Relaxed crystal structures

KAuS (Cmcm), relaxed in rev-vdW-DF2:
{"group": "Cmcm", "cell": {"a": 6.255, "b": 7.829, "c": 6.64}, "sites": [["Au", "4a", 0, 0, 0], ["S", "4c", 0, 0.2092, 0.25], ["K", "4c", 0, 0.627, 0.25]]}

RbAuS (Cmcm), relaxed in rev-vdW-DF2:
{"group": "Cmcm", "cell": {"a": 6.573, "b": 8.112, "c": 6.671}, "sites": [["Au", "4a", 0, 0, 0], ["S", "4c", 0, 0.201, 0.25], ["Rb", "4c", 0, 0.6243, 0.25]]}

RbAuO (I4/mmm), relaxed in rev-vdW-DF2:
{"group": "I4/mmm", "cell": {"a": 9.949, "c": 5.815}, "sites": [["Au", "8h", 0.1501, 0.1501, 0], ["O", "8i", 0.2902, 0, 0], ["Rb", "8j", 0.1947, 0.5, 0]]}

AuClF (I-42d), relaxed in rev-vdW-DF2:
{"group": "I-42d", "cell": {"a": 7.121, "c": 9.917}, "sites": [["Au", "8c", 0, 0, 0.129], ["F", "8c", 0, 0, 0.3352], ["Cl", "8d", 0.2092, 0.25, 0.125]]}

AuBrF (I-42d), relaxed in rev-vdW-DF2:
{"group": "I-42d", "cell": {"a": 7.358, "c": 9.945}, "sites": [["Au", "8c", 0, 0, 0.1282], ["F", "8c", 0, 0, 0.3353], ["Br", "8d", 0.2233, 0.25, 0.125]]}

AuICl (I-42d), relaxed in rev-vdW-DF2:
{"group": "I-42d", "cell": {"a": 8.313, "c": 10.48}, "sites": [["Au", "8c", 0, 0, 0.1245], ["Cl", "8c", 0, 0, 0.3541], ["I", "8d", 0.2015, 0.25, 0.125]]}

AuBrF (Ibam), relaxed in rev-vdW-DF2:
{"group": "Ibam", "cell": {"a": 6.671, "b": 10.323, "c": 7.768}, "sites": [["Au", "8g", 0, 0.123, 0.25], ["F", "8g", 0, 0.3236, 0.25], ["Br", "8j", 0.2291, 0.1186, 0]]}

AuBrF (C2/m), relaxed in rev-vdW-DF2:
{"group": "C2/m", "cell": {"a": 11.069, "b": 12.039, "c": 4.466, "beta": 115.73}, "sites": [["Au", "8j", 0.1054, 0.15, 0.777], ["F", "8j", 0.2768, 0.1509, 0.2242], ["Br", "4i", 0.1964, 0, 0.5607], ["Br", "4g", 0, 0.2891, 0]]}

AuBrF (C2/m), relaxed in r2SCAN:
{"group": "C2/m", "cell": {"a": 11.195, "b": 12.005, "c": 4.459, "beta": 115.65}, "sites": [["Au", "8j", 0.1041, 0.1514, 0.775], ["F", "8j", 0.2722, 0.1543, 0.2165], ["Br", "4i", 0.1927, 0, 0.5639], ["Br", "4g", 0, 0.2886, 0]]}
